Relaxed surfaces of Re2B2C (P63/mmc)

Miller indices refer to the conventional cell with roughly a = 2.9 Å, c = 13.0 Å. A slab's termination, or an adsorbate's site, needn't be the most stable one. Unless it was free, the lattice is the bulk crystal's, which may come from another functional.

A (10-10) slab with B4Re4 beyond the crystal's formula (40 B, 18 C and 40 Re atoms), relaxed in r2SCAN:
98
Lattice="5.7776 0 0 0 13.0146 0 0 0 25.361" pbc="T T F"
B 4.332 6.842 7.342
B 1.443 6.918 7.331
B 1.443 12.604 7.331
B 4.332 12.68 7.342
Re 1.444 1.825 7.412
Re 4.332 1.811 7.418
Re 1.444 4.683 7.412
Re 4.332 4.696 7.418
C 4.332 9.761 7.439
C 5.774 3.254 7.948
B 0.014 0.309 7.992
B 2.873 0.309 7.993
C 2.891 3.254 7.951
B 0.014 6.198 7.992
B 2.873 6.198 7.993
Re 2.9 8.373 8.128
Re 5.765 8.374 8.128
Re 2.9 11.149 8.128
Re 5.765 11.148 8.128
Re 0.004 1.846 9.747
Re 2.884 1.847 9.749
Re 0.004 4.661 9.747
Re 2.884 4.661 9.749
B 5.774 6.858 9.75
B 5.774 12.664 9.75
B 2.892 6.859 9.75
C 0.019 9.761 9.757
C 2.869 9.761 9.756
B 2.892 12.663 9.75
B 1.443 0.367 10.594
B 4.334 0.36 10.59
C 1.443 3.254 10.588
C 4.334 3.254 10.586
B 1.443 6.14 10.594
B 4.334 6.147 10.59
Re 1.444 8.347 10.578
Re 4.333 8.349 10.59
Re 1.444 11.175 10.578
Re 4.333 11.173 10.59
Re 1.443 1.848 12.275
Re 4.334 1.847 12.272
Re 1.443 4.659 12.275
Re 4.334 4.66 12.272
B 1.444 6.872 12.256
B 4.333 6.874 12.261
C 1.444 9.761 12.262
C 4.334 9.761 12.256
B 1.444 12.65 12.256
B 4.333 12.648 12.261
B 0 0.365 13.105
B 2.889 0.366 13.1
C 0.001 3.254 13.099
C 2.888 3.254 13.105
B 0 6.142 13.105
B 2.889 6.141 13.1
Re 0.002 8.355 13.086
Re 2.888 8.354 13.089
Re 0.002 11.167 13.086
Re 2.888 11.168 13.089
Re 0 1.84 14.783
Re 2.889 1.842 14.771
Re 0 4.668 14.783
Re 2.889 4.666 14.771
B 0.001 6.875 14.767
B 2.888 6.868 14.771
C 0.001 9.761 14.773
C 2.888 9.761 14.775
B 0.001 12.647 14.767
B 2.888 12.654 14.771
B 1.448 0.351 15.611
B 4.33 0.352 15.611
C 1.425 3.254 15.604
C 4.353 3.254 15.605
B 1.448 6.156 15.611
B 4.33 6.155 15.611
Re 1.44 8.354 15.614
Re 4.338 8.354 15.612
Re 1.44 11.168 15.614
Re 4.338 11.168 15.612
Re 1.457 1.866 17.233
Re 4.322 1.866 17.233
Re 1.457 4.641 17.233
Re 4.322 4.642 17.233
B 1.43 6.817 17.369
B 4.349 6.817 17.368
C 1.448 9.761 17.413
C 4.331 9.761 17.41
B 1.43 12.705 17.369
B 4.349 12.705 17.368
C 2.89 3.254 17.922
Re 0 8.332 17.949
Re 2.89 8.319 17.943
Re 0 11.19 17.949
Re 2.89 11.203 17.943
B 2.89 0.334 18.019
B 0.001 0.411 18.03
B 0.001 6.096 18.03
B 2.89 6.173 18.019

A (10-10) slab (20 B, 10 C and 20 Re atoms), relaxed in r2SCAN:
50
Lattice="2.8888 0 0 0 13.0146 0 0 0 25.361" pbc="T T F"
B 1.444 6.824 7.309
B 1.444 12.697 7.309
Re 1.444 1.814 7.411
Re 1.444 4.693 7.411
C 1.444 9.761 7.45
B 0 0.319 8.027
C 0 3.254 7.953
B 0 6.188 8.027
Re 0 8.388 8.093
Re 0 11.134 8.093
B 0 6.86 9.748
B 0 12.661 9.748
Re 0 1.846 9.756
Re 0 4.661 9.756
C 0 9.761 9.793
B 1.444 0.369 10.594
C 1.444 3.254 10.593
B 1.444 6.138 10.594
Re 1.444 8.347 10.585
Re 1.444 11.175 10.585
Re 1.444 1.847 12.28
Re 1.444 4.66 12.28
B 1.444 6.872 12.256
C 1.444 9.761 12.263
B 1.444 12.65 12.256
B 0 0.364 13.105
C 0 3.254 13.098
B 0 6.143 13.105
Re 0 8.355 13.081
Re 0 11.167 13.081
Re 0 1.84 14.776
Re 0 4.667 14.776
B 0 6.877 14.767
C 0 9.761 14.768
B 0 12.645 14.767
B 1.444 0.353 15.613
C 1.444 3.254 15.568
B 1.444 6.154 15.613
Re 1.444 8.353 15.605
Re 1.444 11.169 15.605
Re 1.444 1.881 17.268
Re 1.444 4.626 17.268
B 1.444 6.826 17.334
B 1.444 12.695 17.334
C 1.444 9.761 17.408
C 0 3.254 17.911
Re 0 8.322 17.95
Re 0 11.2 17.95
B 0 0.317 18.052
B 0 6.19 18.052

A (10-10) slab with B6Re4 beyond the crystal's formula (42 B, 18 C and 40 Re atoms), relaxed in r2SCAN:
100
Lattice="5.7776 0 0 0 13.0146 0 0 0 28.6967" pbc="T T F"
B 1.452 6.273 8.199
B 0.011 6.886 8.932
B 2.887 6.959 8.916
Re 0.054 4.707 9.029
Re 2.843 4.705 9.017
B 2.893 12.618 8.996
B -0.001 12.686 9.012
Re 0 1.827 9.096
Re 2.893 1.833 9.089
C 5.767 9.75 9.089
B 1.46 0.313 9.647
C 4.342 3.281 9.616
B 4.327 6.195 9.63
B 4.321 0.32 9.673
C 1.45 3.252 9.694
Re 1.439 8.351 9.776
Re 4.354 8.392 9.781
Re 1.436 11.156 9.782
Re 4.343 11.152 9.786
B 1.476 6.155 9.939
Re 4.328 1.849 11.414
Re 1.449 1.854 11.422
Re 1.446 4.651 11.447
Re 4.334 4.664 11.393
B 4.336 6.868 11.399
C 1.458 9.767 11.415
C 4.311 9.773 11.424
B 1.441 12.663 11.411
B 4.334 12.667 11.416
B 1.442 6.885 11.491
Re 2.889 11.176 12.238
B 0 0.364 12.258
B 2.888 0.37 12.26
C 2.899 3.259 12.265
C 5.768 3.254 12.263
B 2.906 6.137 12.276
B 5.761 6.14 12.269
Re 2.895 8.353 12.25
Re 5.765 8.352 12.254
Re 5.773 11.174 12.251
Re 0 1.848 13.946
Re 2.89 1.847 13.947
Re 2.892 4.659 13.942
Re 5.775 4.657 13.935
B 2.893 6.874 13.933
B 5.773 6.876 13.929
C 0 9.766 13.92
C 2.888 9.766 13.929
B 0.001 12.647 13.927
B 2.888 12.649 13.923
Re 1.443 11.167 14.75
B 1.446 0.366 14.774
B 4.332 0.367 14.769
C 1.446 3.248 14.768
C 4.334 3.248 14.776
B 1.441 6.14 14.764
B 4.337 6.139 14.768
Re 1.441 8.356 14.754
Re 4.336 8.357 14.762
Re 4.333 11.167 14.75
Re 4.338 1.841 16.445
Re 1.438 4.661 16.446
Re 4.345 4.663 16.443
B 1.427 6.878 16.421
B 4.35 6.874 16.428
C 1.434 9.755 16.432
C 4.343 9.76 16.433
B 1.445 12.644 16.437
B 4.333 12.651 16.439
Re 1.444 1.839 16.458
B 2.891 6.129 17.206
Re 2.887 8.364 17.25
B 5.776 0.348 17.281
B 2.892 0.352 17.285
C 0.023 3.242 17.273
C 2.875 3.248 17.282
B 5.775 6.146 17.298
Re 5.777 8.351 17.304
Re 0.005 11.165 17.283
Re 2.884 11.161 17.275
B 2.857 6.86 18.758
Re 2.897 1.859 18.915
Re 5.768 1.863 18.911
Re 5.757 4.623 18.916
Re 2.894 4.663 18.921
C 2.883 9.763 19.002
B 0.012 12.695 19.024
B 2.873 12.701 19.049
B 0.006 6.82 19.067
C 5.769 9.734 19.081
C 4.344 3.264 19.608
Re 1.44 11.182 19.608
Re 4.333 11.187 19.6
B 4.334 0.328 19.685
B 1.44 0.397 19.701
Re 1.49 8.31 19.68
Re 4.279 8.308 19.668
B 1.446 6.055 19.78
B 4.322 6.129 19.764
B 2.881 6.742 20.497

A (10-10) slab with B4Re4 beyond the crystal's formula (40 B, 18 C and 40 Re atoms), relaxed in r2SCAN:
98
Lattice="2.8888 0 0 0 26.0292 0 0 0 25.361" pbc="T T F"
B 1.444 6.832 7.296
B 1.444 12.698 7.305
Re 1.444 1.823 7.412
Re 1.444 4.692 7.4
C 1.444 9.765 7.442
Re 1.444 14.834 7.414
Re 1.444 17.698 7.426
B 1.444 19.946 7.369
B 1.444 25.599 7.359
B 0 0.301 7.946
C 0 3.259 7.934
C 0 16.264 7.946
B 0 6.194 8.009
B 0 13.331 8.024
B 0 19.218 7.963
Re 0 8.39 8.085
Re 0 11.135 8.089
Re 0 21.383 8.167
Re 0 24.165 8.16
Re 0 1.835 9.735
Re 0 4.657 9.742
B 0 6.863 9.735
B 0 12.662 9.747
Re 0 17.687 9.75
C 0 22.776 9.748
B 0 25.663 9.745
C 0 9.762 9.787
Re 0 14.865 9.757
B 0 19.886 9.756
B 1.444 0.356 10.584
C 1.444 3.249 10.574
B 1.444 6.141 10.579
Re 1.444 8.347 10.58
Re 1.444 11.175 10.584
B 1.444 13.384 10.594
C 1.444 16.274 10.591
B 1.444 19.165 10.6
Re 1.444 21.369 10.608
Re 1.444 24.183 10.604
B 1.444 6.87 12.245
Re 1.444 1.846 12.262
Re 1.444 4.657 12.257
C 1.444 9.758 12.261
B 1.444 12.65 12.256
Re 1.444 14.863 12.281
Re 1.444 17.678 12.285
B 1.444 19.888 12.272
C 1.444 22.778 12.271
B 1.444 25.666 12.261
B 0 0.364 13.1
C 0 3.251 13.09
B 0 6.141 13.089
Re 0 8.351 13.076
Re 0 11.166 13.08
B 0 13.38 13.105
C 0 16.271 13.1
B 0 19.16 13.116
Re 0 21.372 13.104
Re 0 24.183 13.099
Re 0 1.846 14.757
Re 0 4.66 14.753
B 0 6.864 14.761
C 0 9.755 14.77
B 0 12.645 14.767
Re 0 14.855 14.777
Re 0 17.682 14.781
B 0 19.889 14.782
C 0 22.781 14.787
B 0 25.674 14.777
B 1.444 0.367 15.616
C 1.444 3.254 15.613
B 1.444 6.143 15.605
Re 1.444 8.342 15.611
Re 1.444 11.164 15.604
B 1.444 13.367 15.614
C 1.444 16.267 15.574
B 1.444 19.166 15.626
Re 1.444 21.372 15.62
Re 1.444 24.194 15.626
Re 1.444 1.864 17.201
Re 1.444 4.646 17.195
B 1.444 12.698 17.337
Re 1.444 14.894 17.272
Re 1.444 17.639 17.276
B 1.444 6.811 17.398
C 1.444 9.766 17.415
B 1.444 19.835 17.352
C 1.444 22.77 17.427
B 1.444 25.728 17.415
Re 0 8.331 17.935
Re 0 11.196 17.947
C 0 16.264 17.919
Re 0 24.206 17.949
B 0 0.43 18.002
B 0 6.083 17.992
Re 0 21.337 17.961
B 0 13.331 18.056
B 0 19.198 18.065

A (10-10) slab with B8Re8 beyond the crystal's formula (40 B, 16 C and 40 Re atoms), relaxed in r2SCAN:
96
Lattice="5.7776 0 0 0 13.0146 0 0 0 25.361" pbc="T T F"
Re 1.445 1.825 7.438
Re 4.322 1.81 7.447
Re 1.445 4.683 7.438
Re 4.322 4.698 7.447
B 4.312 6.834 7.369
B 1.456 6.914 7.381
B 1.456 12.608 7.381
B 4.312 12.688 7.369
C 4.292 9.761 7.558
B 0.011 0.311 7.985
C 2.883 3.254 7.966
C 5.775 3.254 7.982
B 0.011 6.196 7.985
B 2.868 0.323 8.069
B 2.868 6.185 8.069
Re 2.937 8.363 8.14
Re 2.937 11.159 8.14
Re 5.757 8.369 8.171
Re 5.757 11.153 8.171
Re 5.775 1.845 9.773
Re 2.887 1.858 9.772
Re 2.887 4.649 9.772
Re 5.775 4.662 9.773
B 2.892 6.867 9.771
B 5.776 6.862 9.775
C 0.039 9.761 9.781
B 2.892 12.655 9.771
B 5.776 12.66 9.775
B 1.454 0.368 10.598
B 4.323 0.365 10.6
C 1.439 3.254 10.61
C 4.337 3.254 10.612
B 1.454 6.14 10.598
B 4.323 6.142 10.6
Re 1.446 8.332 10.575
Re 4.335 8.335 10.586
Re 1.446 11.19 10.575
Re 4.335 11.187 10.586
C 1.464 9.761 12.209
C 4.321 9.761 12.21
Re 4.333 1.848 12.296
Re 1.44 1.853 12.285
Re 1.44 4.654 12.285
Re 4.333 4.659 12.296
B 1.443 6.863 12.254
B 4.336 6.87 12.257
B 1.443 12.659 12.254
B 4.336 12.651 12.257
B 0.002 0.355 13.107
B 2.886 0.363 13.104
B 2.886 6.144 13.104
B 0.002 6.152 13.107
Re 0.005 8.361 13.076
Re 2.889 8.356 13.065
Re 0.005 11.161 13.076
Re 2.889 11.166 13.065
C 2.901 3.254 13.151
C 5.758 3.254 13.152
C 2.885 9.761 14.749
Re 2.887 1.828 14.775
Re 5.776 1.825 14.786
Re 2.887 4.68 14.775
Re 5.776 4.683 14.786
B 2.899 6.872 14.761
B 5.768 6.875 14.763
C 0.005 9.761 14.751
B 2.899 12.65 14.761
B 5.768 12.647 14.763
B 1.446 0.355 15.586
B 4.33 0.36 15.59
C 1.405 3.254 15.58
B 4.33 6.148 15.59
B 1.446 6.153 15.586
Re 1.447 8.352 15.588
Re 4.335 8.366 15.589
Re 1.447 11.17 15.588
Re 4.335 11.156 15.589
Re 1.465 1.862 17.19
Re 4.285 1.856 17.221
Re 1.465 4.646 17.19
Re 4.285 4.652 17.221
B 4.354 6.83 17.292
B 4.354 12.692 17.292
B 1.434 6.818 17.376
C 1.447 9.761 17.379
C 4.339 9.761 17.395
B 1.434 12.703 17.376
C 2.93 3.254 17.803
Re 2.9 8.317 17.914
Re 5.777 8.332 17.923
Re 2.9 11.205 17.914
Re 5.777 11.19 17.923
B 2.91 0.327 17.992
B 5.766 0.407 17.98
B 5.766 6.1 17.98
B 2.91 6.18 17.992

A (10-10) slab with B2Re4 beyond the crystal's formula (38 B, 18 C and 40 Re atoms), relaxed in r2SCAN:
96
Lattice="5.7776 0 0 0 13.0146 0 0 0 25.361" pbc="T T F"
Re 1.443 4.681 7.331
B 4.333 12.624 7.338
B 1.444 12.707 7.324
Re 1.443 1.846 7.435
Re 4.333 1.833 7.422
Re 4.333 4.722 7.398
B 4.332 6.894 7.367
C 1.443 9.678 7.422
B 2.898 0.33 7.998
B 5.768 0.33 8
C 0.003 3.303 7.994
C 2.885 3.303 7.99
B 0.009 6.174 8.079
B 2.877 6.173 8.077
Re 0.033 11.167 8.11
Re 2.854 11.167 8.111
Re 0.034 8.395 8.157
Re 2.852 8.395 8.156
B 0.021 6.859 9.744
B 2.867 6.858 9.742
C 2.921 9.754 9.743
C 5.744 9.755 9.743
B 0.002 12.665 9.745
B 2.886 12.666 9.744
Re 2.89 1.857 9.751
Re 5.776 1.856 9.752
Re 0.003 4.666 9.754
Re 2.885 4.667 9.753
B 1.445 0.363 10.593
B 4.332 0.368 10.593
C 1.445 3.248 10.595
C 4.332 3.262 10.592
B 1.445 6.145 10.605
B 4.332 6.139 10.592
Re 4.333 8.347 10.585
Re 1.445 8.351 10.583
Re 1.445 11.177 10.582
Re 4.332 11.174 10.566
C 1.445 9.765 12.249
Re 1.446 1.848 12.28
Re 4.331 1.847 12.282
Re 1.446 4.66 12.272
Re 4.331 4.659 12.266
B 1.445 6.874 12.264
B 4.332 6.87 12.257
C 4.332 9.764 12.259
B 1.445 12.649 12.259
B 4.333 12.651 12.255
B 2.889 0.364 13.106
B 5.777 0.366 13.102
C 5.777 3.25 13.112
C 2.89 3.251 13.102
B 2.89 6.144 13.104
B 5.777 6.141 13.097
Re 2.891 8.355 13.095
Re 5.776 8.355 13.089
Re 2.891 11.167 13.079
Re 5.776 11.167 13.081
Re 0 1.838 14.779
Re 2.89 1.841 14.795
Re 0 4.664 14.778
Re 2.889 4.668 14.776
B 2.89 6.875 14.769
B 5.777 6.869 14.756
C 2.89 9.753 14.769
C 5.777 9.767 14.766
B 2.89 12.646 14.768
B 0 12.651 14.768
B 1.442 0.35 15.616
B 4.336 0.348 15.617
C 1.478 3.26 15.618
C 4.301 3.26 15.618
B 1.424 6.156 15.617
B 4.355 6.156 15.619
Re 1.441 8.348 15.607
Re 4.337 8.348 15.608
Re 1.446 11.159 15.609
Re 4.332 11.158 15.61
Re 1.41 4.619 17.204
Re 4.37 4.619 17.205
Re 1.411 1.847 17.251
Re 4.368 1.848 17.25
B 1.435 6.841 17.282
B 4.345 6.841 17.284
C 1.441 9.711 17.367
C 4.337 9.712 17.371
B 1.454 12.685 17.361
B 4.324 12.685 17.363
C 0.001 3.336 17.939
Re 0.001 11.168 17.926
Re 2.889 11.182 17.939
B 0.001 0.307 18.037
B 2.889 0.39 18.023
B 2.89 6.121 17.994
Re 0.002 8.334 18.031
Re 2.889 8.292 17.963

A (10-10) slab with B4Re4 beyond the crystal's formula (20 B, 8 C and 20 Re atoms), relaxed in r2SCAN:
48
Lattice="2.8888 0 0 0 13.0146 0 0 0 25.361" pbc="T T F"
Re 1.444 1.829 7.414
Re 1.444 4.678 7.414
B 1.444 6.938 7.358
B 1.444 12.583 7.358
B 0 0.302 7.939
C 0 3.254 7.929
B 0 6.206 7.939
Re 0 8.366 8.157
Re 0 11.156 8.157
Re 0 1.841 9.737
Re 0 4.667 9.737
B 0 6.874 9.745
C 0 9.761 9.742
B 0 12.648 9.745
B 1.444 0.355 10.586
C 1.444 3.254 10.576
B 1.444 6.152 10.586
Re 1.444 8.354 10.603
Re 1.444 11.168 10.603
Re 1.444 1.847 12.263
Re 1.444 4.66 12.263
B 1.444 6.872 12.26
C 1.444 9.761 12.269
B 1.444 12.65 12.26
B 0 0.365 13.101
C 0 3.254 13.092
B 0 6.143 13.101
Re 0 8.354 13.099
Re 0 11.168 13.099
Re 0 1.847 14.758
Re 0 4.66 14.758
B 0 6.862 14.775
C 0 9.761 14.785
B 0 12.66 14.775
B 1.444 0.366 15.616
C 1.444 3.254 15.619
B 1.444 6.141 15.616
Re 1.444 8.348 15.624
Re 1.444 11.174 15.624
Re 1.444 1.858 17.204
Re 1.444 4.649 17.204
B 1.444 6.809 17.422
C 1.444 9.761 17.432
B 1.444 12.713 17.422
Re 0 8.337 17.947
Re 0 11.185 17.947
B 0 0.431 18.003
B 0 6.076 18.003

A (10-10) slab with CRe2 beyond the crystal's formula (38 B, 20 C and 40 Re atoms), relaxed in r2SCAN:
98
Lattice="5.7776 0 0 0 13.0146 0 0 0 25.361" pbc="T T F"
Re 1.445 4.659 7.329
B 4.333 6.804 7.323
B 1.445 12.711 7.291
B 4.333 12.713 7.32
Re 1.445 1.835 7.428
Re 4.333 1.826 7.423
Re 4.333 4.711 7.4
C 1.444 9.647 7.449
C 4.333 9.77 7.498
B 0.005 0.338 8.029
B 2.884 0.338 8.031
C 0.004 3.295 7.997
C 2.885 3.295 7.998
B 0.028 6.172 8.069
B 2.86 6.172 8.07
Re 2.898 8.41 8.118
Re 5.768 8.41 8.118
Re 0.015 11.158 8.084
Re 2.874 11.158 8.085
B 0.014 6.86 9.735
B 2.875 6.861 9.735
B 0.001 12.662 9.744
B 2.888 12.662 9.745
Re 0.003 1.852 9.76
Re 2.886 1.852 9.761
Re 0.002 4.664 9.756
Re 2.886 4.664 9.757
C 2.898 9.749 9.785
C 5.768 9.751 9.785
B 1.444 0.37 10.596
B 4.333 0.371 10.594
C 1.444 3.253 10.599
C 4.334 3.266 10.596
B 1.444 6.138 10.601
B 4.333 6.141 10.586
Re 1.444 8.348 10.583
Re 4.333 8.344 10.595
Re 1.445 11.176 10.578
Re 4.332 11.173 10.579
Re 1.445 1.848 12.284
Re 4.333 1.847 12.286
Re 1.444 4.66 12.277
Re 4.334 4.66 12.268
B 1.445 6.871 12.259
B 4.333 6.87 12.258
C 1.445 9.765 12.26
C 4.333 9.765 12.263
B 1.445 12.65 12.255
B 4.333 12.65 12.255
B 0 0.365 13.106
B 2.889 0.364 13.106
C 2.889 3.249 13.099
C 5.777 3.249 13.101
B 0 6.143 13.102
B 2.889 6.144 13.103
Re 0.001 8.354 13.084
Re 2.888 8.354 13.093
Re -0.001 11.167 13.077
Re 2.889 11.168 13.075
Re -0.001 1.838 14.783
Re 2.89 1.842 14.782
Re 0 4.666 14.778
Re 2.889 4.671 14.766
B 0 6.876 14.76
B 2.889 6.873 14.775
C 2.888 9.749 14.765
C 0.001 9.762 14.763
B 0 12.644 14.765
B 2.889 12.644 14.767
B 1.444 0.353 15.617
B 4.334 0.352 15.616
C 1.454 3.264 15.576
C 4.324 3.266 15.576
B 1.431 6.155 15.626
B 4.347 6.154 15.626
Re 1.442 8.351 15.605
Re 4.336 8.351 15.604
Re 1.441 11.163 15.601
Re 4.336 11.163 15.6
Re 1.454 4.605 17.243
Re 4.324 4.605 17.243
Re 1.43 1.857 17.277
Re 4.348 1.857 17.276
B 1.416 6.843 17.292
B 4.362 6.843 17.291
B 1.439 12.677 17.332
B 4.338 12.676 17.33
C 1.441 9.72 17.364
C 4.337 9.72 17.363
C 2.889 3.245 17.863
C 0.001 3.368 17.912
Re 0 11.179 17.933
Re 2.889 11.189 17.938
B 2.889 0.302 18.041
B 2.889 6.211 18.038
Re 2.889 8.304 17.961
Re 0 8.356 18.032
B 0 0.304 18.07

A (10-10) slab with CRe2 beyond the crystal's formula (38 B, 20 C and 40 Re atoms), relaxed in r2SCAN:
98
Lattice="2.8888 0 0 0 26.0292 0 0 0 25.361" pbc="T T F"
B 1.444 6.845 7.279
B 1.444 12.756 7.295
B 1.444 25.681 7.308
Re 1.444 1.811 7.408
Re 1.444 4.7 7.386
C 1.444 9.798 7.418
Re 1.444 14.89 7.438
Re 1.444 17.731 7.374
C 1.444 22.635 7.515
C 0 3.263 7.928
B 0 0.32 8.023
B 0 6.205 7.989
B 0 13.374 8.02
C 0 16.335 8.049
Re 0 8.411 8.061
Re 0 11.171 8.071
Re 0 21.409 8.146
Re 0 24.16 8.087
B 0 19.143 8.174
Re 0 1.835 9.746
Re 0 4.663 9.728
B 0 6.874 9.711
B 0 12.687 9.741
B 0 25.654 9.738
C 0 9.782 9.762
Re 0 14.894 9.775
Re 0 17.687 9.799
B 0 19.87 9.775
C 0 22.733 9.801
Re 1.444 8.359 10.55
B 1.444 0.359 10.588
C 1.444 3.255 10.571
B 1.444 6.147 10.558
Re 1.444 11.189 10.565
B 1.444 13.396 10.596
C 1.444 16.27 10.63
B 1.444 19.146 10.638
Re 1.444 21.349 10.623
Re 1.444 24.174 10.584
Re 1.444 4.664 12.247
B 1.444 6.878 12.219
C 1.444 9.769 12.232
Re 1.444 1.847 12.273
B 1.444 12.652 12.252
Re 1.444 14.861 12.299
Re 1.444 17.669 12.311
B 1.444 19.88 12.296
C 1.444 22.777 12.284
B 1.444 25.662 12.255
B 0 0.367 13.106
C 0 3.252 13.077
B 0 6.149 13.065
Re 0 8.36 13.05
Re 0 11.168 13.062
B 0 13.377 13.109
C 0 16.26 13.129
B 0 19.152 13.142
Re 0 21.365 13.114
Re 0 24.182 13.088
Re 0 4.681 14.738
B 0 6.883 14.723
C 0 9.759 14.731
Re 0 1.855 14.777
B 0 12.633 14.765
Re 0 14.84 14.796
Re 0 17.67 14.811
B 0 19.882 14.803
C 0 22.774 14.79
B 0 25.67 14.773
B 1.444 0.375 15.623
C 1.444 3.296 15.56
B 1.444 6.159 15.586
Re 1.444 8.342 15.563
Re 1.444 11.135 15.586
B 1.444 13.342 15.62
C 1.444 16.247 15.599
Re 1.444 21.366 15.633
Re 1.444 24.194 15.615
B 1.444 19.155 15.651
Re 1.444 4.62 17.215
B 1.444 6.886 17.187
Re 1.444 1.87 17.274
C 1.444 9.694 17.312
B 1.444 12.655 17.341
Re 1.444 14.858 17.29
Re 1.444 17.618 17.3
B 1.444 25.709 17.338
B 1.444 19.824 17.372
C 1.444 22.766 17.433
C 0 3.394 17.846
Re 0 11.14 17.924
C 0 16.231 17.943
Re 0 8.298 17.987
Re 0 21.329 17.975
Re 0 24.219 17.953
B 0 0.348 18.053
B 0 13.273 18.066
B 0 19.185 18.082

A (10-10) slab with B2Re4 beyond the crystal's formula (38 B, 18 C and 40 Re atoms), relaxed in r2SCAN:
96
Lattice="2.8888 0 0 0 26.0292 0 0 0 25.361" pbc="T T F"
B 1.444 6.941 7.344
B 1.444 12.643 7.344
B 1.444 25.681 7.306
Re 1.444 1.812 7.412
Re 1.444 4.681 7.404
Re 1.444 14.889 7.44
Re 1.444 17.723 7.365
C 1.444 22.642 7.51
C 0 3.252 7.918
B 0 6.21 7.931
B 0 13.36 7.944
B 0 0.316 8.019
C 0 16.339 8.026
Re 0 8.377 8.135
Re 0 11.196 8.137
Re 0 21.417 8.142
Re 0 24.162 8.085
B 0 19.151 8.153
Re 0 1.84 9.748
Re 0 4.672 9.726
B 0 6.882 9.726
C 0 9.781 9.712
B 0 12.673 9.741
B 0 25.655 9.738
Re 0 14.886 9.753
Re 0 17.684 9.781
B 0 19.872 9.76
C 0 22.737 9.795
B 1.444 0.36 10.589
C 1.444 3.26 10.572
B 1.444 6.158 10.568
Re 1.444 8.365 10.575
Re 1.444 11.183 10.582
B 1.444 13.383 10.588
C 1.444 16.266 10.613
B 1.444 19.149 10.622
Re 1.444 21.349 10.617
Re 1.444 24.175 10.584
B 1.444 6.879 12.237
C 1.444 9.773 12.239
Re 1.444 1.848 12.273
Re 1.444 4.667 12.254
B 1.444 12.652 12.257
Re 1.444 14.859 12.281
Re 1.444 17.666 12.288
B 1.444 19.878 12.283
C 1.444 22.775 12.281
B 1.444 25.662 12.256
B 0 0.367 13.105
C 0 3.255 13.08
B 0 6.151 13.078
Re 0 8.363 13.073
Re 0 11.17 13.08
B 0 13.377 13.104
C 0 16.256 13.122
B 0 19.151 13.124
Re 0 21.363 13.107
Re 0 24.182 13.088
Re 0 4.68 14.744
B 0 6.881 14.739
C 0 9.763 14.748
Re 0 1.854 14.777
B 0 12.647 14.773
Re 0 14.846 14.779
Re 0 17.664 14.786
B 0 19.871 14.793
C 0 22.769 14.789
B 0 25.67 14.772
B 1.444 0.374 15.623
C 1.444 3.292 15.566
B 1.444 6.157 15.601
Re 1.444 8.345 15.58
Re 1.444 11.144 15.608
B 1.444 13.356 15.62
C 1.444 16.248 15.649
B 1.444 19.147 15.635
Re 1.444 21.357 15.635
Re 1.444 24.189 15.613
Re 1.444 4.612 17.219
B 1.444 6.878 17.208
Re 1.444 14.834 17.224
Re 1.444 17.652 17.226
Re 1.444 1.867 17.276
C 1.444 9.69 17.335
B 1.444 25.713 17.342
B 1.444 12.669 17.417
B 1.444 19.819 17.43
C 1.444 22.778 17.443
C 0 3.387 17.851
Re 0 11.14 17.921
Re 0 24.218 17.949
Re 0 8.306 17.996
B 0 13.386 18.017
B 0 19.088 18.017
Re 0 21.348 17.957
B 0 0.349 18.055
